Relaxed surfaces of NbV2GaO8 (Cm)

Miller indices refer to the conventional cell with roughly a = 12.1 Å, b = 3.8 Å, c = 6.6 Å, beta = 106.4°. A slab's termination, or an adsorbate's site, needn't be the most stable one. Unless it was free, the lattice is the bulk crystal's, which may come from another functional.

A (001) slab (2 Ga, 2 Nb, 16 O and 4 V atoms, net moment 4 μB), relaxed in r2SCAN with the first 12 atoms held:
24
Lattice="3.7445 0 0 -1.8722 6.0576 0 0 0 25.8218" pbc="T T F"
O 1.872 4.295 6.142
O 0 1.906 6.238
O 1.872 0.386 6.501
V 1.872 5.922 6.599
V 1.872 2.312 6.728
O 1.872 2.546 8.362
O 1.872 5.769 8.439
Nb 1.872 6.034 10.219
O 0 2.007 10.325
Ga 1.872 2.455 10.322
O 1.872 0.383 10.635
O 1.872 4.241 10.833
O 1.872 2.343 12.487
O 0 0.091 12.579
V 1.872 4.04 12.884
O 0 4.594 12.95
V 1.872 0.426 13.104
O 1.872 0.709 14.739
O 1.872 3.92 14.78
Nb 1.872 4.109 16.554
Ga 1.872 0.617 16.651
O 0 0.142 16.903
O 0 4.608 16.951
O 1.872 2.391 17.225

A (001) slab (2 Ga, 2 Nb, 16 O and 4 V atoms, net moment 4 μB), relaxed in r2SCAN with the first 12 atoms held:
24
Lattice="3.7445 0 0 -1.8722 6.0576 0 0 0 25.8218" pbc="T T F"
O 1.872 2.389 6.088
O 0 0.143 6.42
O 0 4.609 6.358
Ga 1.872 0.619 6.672
Nb 1.872 4.109 6.755
O 1.872 3.916 8.529
O 1.872 0.709 8.584
V 1.872 0.422 10.221
V 1.872 4.037 10.421
O 0 4.587 10.365
O 0 0.081 10.747
O 1.872 2.35 10.833
O 1.872 4.242 12.481
O 1.872 0.39 12.667
O 0 2.015 12.995
Ga 1.872 2.47 13.039
Nb 1.872 6.044 13.079
O 1.872 5.781 14.863
O 1.872 2.567 14.973
V 1.872 2.318 16.607
V 1.872 5.93 16.707
O 1.872 0.397 16.804
O 0 1.91 17.095
O 1.872 4.31 17.182

A (001) slab with OH added as an adsorbate (4 Ga, 1 H, 4 Nb, 33 O and 8 V atoms, net moment 7 μB), relaxed in r2SCAN with the first 24 atoms held:
50
Lattice="1.8722 6.0576 0 -7.4889 0 0 0 0 25.8218" pbc="T T F"
O -5.617 4.295 6.142
O -1.872 4.295 6.142
O -3.744 1.906 6.238
O 0 1.906 6.238
O -5.617 0.386 6.501
O -1.872 0.386 6.501
V -5.617 5.922 6.599
V -1.872 5.922 6.599
V -5.617 2.312 6.728
V -1.872 2.312 6.728
O -5.617 2.546 8.362
O -1.872 2.546 8.362
O -5.617 5.769 8.439
O -1.872 5.769 8.439
Nb -5.617 6.034 10.219
Nb -1.872 6.034 10.219
O -3.744 2.007 10.325
O 0 2.007 10.325
Ga -5.617 2.455 10.322
Ga -1.872 2.455 10.322
O -5.617 0.383 10.635
O -1.872 0.383 10.635
O -5.617 4.241 10.833
O -1.872 4.241 10.833
O -1.871 2.325 12.462
O -5.617 2.355 12.548
O -3.741 0.071 12.566
O -0.008 0.091 12.625
O -3.777 4.583 12.837
V -1.882 4.035 12.857
V -5.624 0.433 13.035
O 0.042 4.573 12.974
V -1.877 0.444 13.088
V -5.603 4.039 13.096
O -5.639 0.624 14.68
O -1.941 0.767 14.712
O -5.485 3.912 14.736
O -1.976 3.928 14.697
Ga -5.983 0.415 16.499
O 0.104 3.794 16.548
Nb -1.828 4.049 16.49
Ga -1.904 0.728 16.623
O -3.766 4.665 16.824
O 1.622 6.054 16.898
Nb -5.602 3.808 17.012
O -5.317 1.993 17.08
O -1.481 5.823 17.119
O -2.111 2.4 17.303
O -5.736 4.051 18.887
H -5.907 4.896 19.311

A (001) slab with OH added as an adsorbate (4 Ga, 1 H, 4 Nb, 33 O and 8 V atoms, net moment 7 μB), relaxed in r2SCAN with the first 24 atoms held:
50
Lattice="1.8722 6.0576 0 -7.4889 0 0 0 0 25.8218" pbc="T T F"
O -5.617 2.389 6.088
O -1.872 2.389 6.088
O -3.744 0.143 6.42
O 0 0.143 6.42
O -3.744 4.609 6.358
O 0 4.609 6.358
Ga -5.617 0.619 6.672
Ga -1.872 0.619 6.672
Nb -5.617 4.109 6.755
Nb -1.872 4.109 6.755
O -5.617 3.916 8.529
O -1.872 3.916 8.529
O -5.617 0.709 8.584
O -1.872 0.709 8.584
V -5.617 0.422 10.221
V -1.872 0.422 10.221
V -5.617 4.037 10.421
V -1.872 4.037 10.421
O -3.744 4.587 10.365
O 0 4.587 10.365
O -3.744 0.081 10.747
O 0 0.081 10.747
O -5.617 2.35 10.833
O -1.872 2.35 10.833
O -5.588 4.23 12.457
O -1.963 4.232 12.494
O -1.876 0.367 12.575
O -5.591 0.312 12.723
O 0.022 1.985 12.913
Ga -5.595 2.407 12.941
Ga -1.867 2.39 12.889
O -3.747 1.883 13.1
Nb -5.603 6.02 13.112
Nb -1.802 5.925 13.347
O -0.696 5.191 14.712
O -1.841 2.291 14.833
O -5.64 2.944 14.827
O -5.387 5.974 14.903
O -2.808 6.02 15.319
V -1.354 5.445 16.429
V -6.199 0.026 16.463
V -2.051 2.303 16.458
V -5.43 3.053 16.453
O -3.74 2.614 16.772
O -2.08 0.553 17.039
O -6.437 1.614 17.091
O -1.161 3.67 17.059
O -5.387 4.65 17.116
O -2.889 5.524 17.685
H -3.049 4.793 18.291

A (001) slab with OH added as an adsorbate (4 Ga, 1 H, 4 Nb, 33 O and 8 V atoms, net moment 7 μB), relaxed in r2SCAN with the first 24 atoms held:
50
Lattice="1.8722 6.0576 0 -7.4889 0 0 0 0 25.8218" pbc="T T F"
O -5.617 2.389 6.088
O -1.872 2.389 6.088
O -3.744 0.143 6.42
O 0 0.143 6.42
O -3.744 4.609 6.358
O 0 4.609 6.358
Ga -5.617 0.619 6.672
Ga -1.872 0.619 6.672
Nb -5.617 4.109 6.755
Nb -1.872 4.109 6.755
O -5.617 3.916 8.529
O -1.872 3.916 8.529
O -5.617 0.709 8.584
O -1.872 0.709 8.584
V -5.617 0.422 10.221
V -1.872 0.422 10.221
V -5.617 4.037 10.421
V -1.872 4.037 10.421
O -3.744 4.587 10.365
O 0 4.587 10.365
O -3.744 0.081 10.747
O 0 0.081 10.747
O -5.617 2.35 10.833
O -1.872 2.35 10.833
O -1.893 4.217 12.475
O -5.608 4.266 12.469
O -1.863 0.331 12.71
O -5.612 0.359 12.725
Ga -5.63 2.452 12.917
O -3.751 1.961 12.965
O -0.023 1.986 12.983
Ga -1.884 2.42 12.986
Nb -1.856 6 13.13
Nb -5.6 6.024 13.231
O -5.649 2.77 14.781
O -2.017 2.418 14.943
O -1.73 5.621 14.9
O -5.494 5.881 15
V -5.69 2.783 16.431
V -2.293 2.25 16.569
V -1.59 5.373 16.755
O -4.02 2.384 16.912
O -6.941 1.742 16.966
O -6.063 4.319 17.017
O -3.398 5.636 17.021
O -2.105 0.587 17.109
V -5.076 5.929 17.065
O -1.538 3.621 17.327
O -5.426 6.017 18.836
H 0.249 0.853 19.194

A (001) slab (4 Ga, 4 Nb, 32 O and 8 V atoms, net moment 8 μB), relaxed in r2SCAN with the first 24 atoms held:
48
Lattice="1.8722 6.0576 0 -7.4889 0 0 0 0 25.8218" pbc="T T F"
O -5.617 4.295 6.142
O -1.872 4.295 6.142
O -3.744 1.906 6.238
O 0 1.906 6.238
O -5.617 0.386 6.501
O -1.872 0.386 6.501
V -5.617 5.922 6.599
V -1.872 5.922 6.599
V -5.617 2.312 6.728
V -1.872 2.312 6.728
O -5.617 2.546 8.362
O -1.872 2.546 8.362
O -5.617 5.769 8.439
O -1.872 5.769 8.439
Nb -5.617 6.034 10.219
Nb -1.872 6.034 10.219
O -3.744 2.007 10.325
O 0 2.007 10.325
Ga -5.617 2.455 10.322
Ga -1.872 2.455 10.322
O -5.617 0.383 10.635
O -1.872 0.383 10.635
O -5.617 4.241 10.833
O -1.872 4.241 10.833
O -5.599 2.297 12.47
O -1.875 2.348 12.491
O -3.749 0.093 12.583
O 0.006 0.166 12.603
V -5.572 4.1 12.842
V -1.869 4.067 12.867
O -3.778 4.569 12.901
O 0.032 4.592 12.913
V -5.621 0.518 13.103
V -1.869 0.459 13.102
O -5.603 0.702 14.742
O -1.893 0.705 14.737
O -5.619 3.911 14.779
O -1.879 3.953 14.762
Nb -5.621 4.109 16.54
Nb -1.878 4.123 16.54
Ga -5.625 0.625 16.667
Ga -1.875 0.623 16.657
O -3.746 0.148 16.911
O -0.009 0.151 16.895
O -3.75 4.621 16.939
O -0.006 4.61 16.937
O -5.619 2.392 17.233
O -1.881 2.403 17.206

A (001) slab (4 Ga, 4 Nb, 32 O and 8 V atoms, net moment 8 μB), relaxed in HSE06+D4 with the first 24 atoms held:
48
Lattice="1.8722 6.0576 0 -7.4889 0 0 0 0 25.8218" pbc="T T F"
O -5.617 4.295 6.142
O -1.872 4.295 6.142
O -3.744 1.906 6.238
O 0 1.906 6.238
O -5.617 0.386 6.501
O -1.872 0.386 6.501
V -5.617 5.922 6.599
V -1.872 5.922 6.599
V -5.617 2.312 6.728
V -1.872 2.312 6.728
O -5.617 2.546 8.362
O -1.872 2.546 8.362
O -5.617 5.769 8.439
O -1.872 5.769 8.439
Nb -5.617 6.034 10.219
Nb -1.872 6.034 10.219
O -3.744 2.007 10.325
O 0 2.007 10.325
Ga -5.617 2.455 10.322
Ga -1.872 2.455 10.322
O -5.617 0.383 10.635
O -1.872 0.383 10.635
O -5.617 4.241 10.833
O -1.872 4.241 10.833
O -5.617 2.366 12.502
O -1.872 2.366 12.502
O -3.745 0.07 12.561
O 0 0.07 12.561
V -5.616 4.029 12.845
V -1.872 4.029 12.845
O -3.744 4.576 12.923
O 0 4.576 12.923
V -5.617 0.39 13.073
V -1.872 0.39 13.073
O -5.617 0.694 14.686
O -1.872 0.694 14.686
O -5.616 3.967 14.742
O -1.872 3.967 14.742
Nb -5.616 4.134 16.499
Nb -1.872 4.134 16.499
Ga -5.617 0.635 16.591
Ga -1.872 0.635 16.591
O -3.745 0.149 16.855
O 0 0.149 16.855
O -3.744 4.615 16.888
O 0 4.615 16.888
O -5.616 2.416 17.14
O -1.871 2.416 17.14

A (001) slab with OH added as an adsorbate (4 Ga, 1 H, 4 Nb, 33 O and 8 V atoms, net moment 7 μB), relaxed in HSE06+D4 with the first 24 atoms held:
50
Lattice="1.8722 6.0576 0 -7.4889 0 0 0 0 25.8218" pbc="T T F"
O -5.617 4.295 6.142
O -1.872 4.295 6.142
O -3.744 1.906 6.238
O 0 1.906 6.238
O -5.617 0.386 6.501
O -1.872 0.386 6.501
V -5.617 5.922 6.599
V -1.872 5.922 6.599
V -5.617 2.312 6.728
V -1.872 2.312 6.728
O -5.617 2.546 8.362
O -1.872 2.546 8.362
O -5.617 5.769 8.439
O -1.872 5.769 8.439
Nb -5.617 6.034 10.219
Nb -1.872 6.034 10.219
O -3.744 2.007 10.325
O 0 2.007 10.325
Ga -5.617 2.455 10.322
Ga -1.872 2.455 10.322
O -5.617 0.383 10.635
O -1.872 0.383 10.635
O -5.617 4.241 10.833
O -1.872 4.241 10.833
O -3.741 0.044 12.544
O -5.616 2.383 12.544
O -1.87 2.355 12.478
O -0.009 0.071 12.597
V -1.88 4.019 12.825
O -3.783 4.556 12.824
O 0.046 4.549 12.944
V -5.625 0.387 12.997
V -1.875 0.395 13.053
V -5.604 4.021 13.054
O -5.643 0.616 14.62
O -1.938 0.742 14.655
O -5.505 3.92 14.672
O -1.959 3.984 14.666
Ga -5.996 0.423 16.431
Nb -1.834 4.074 16.443
O 0.105 3.817 16.512
Ga -1.903 0.734 16.561
O -3.772 4.67 16.753
O 1.619 6.052 16.837
O -5.34 2.015 16.993
Nb -5.614 3.819 16.953
O -1.473 5.826 17.075
O -2.098 2.416 17.215
O -5.712 4.043 18.819
H -5.873 4.877 19.262
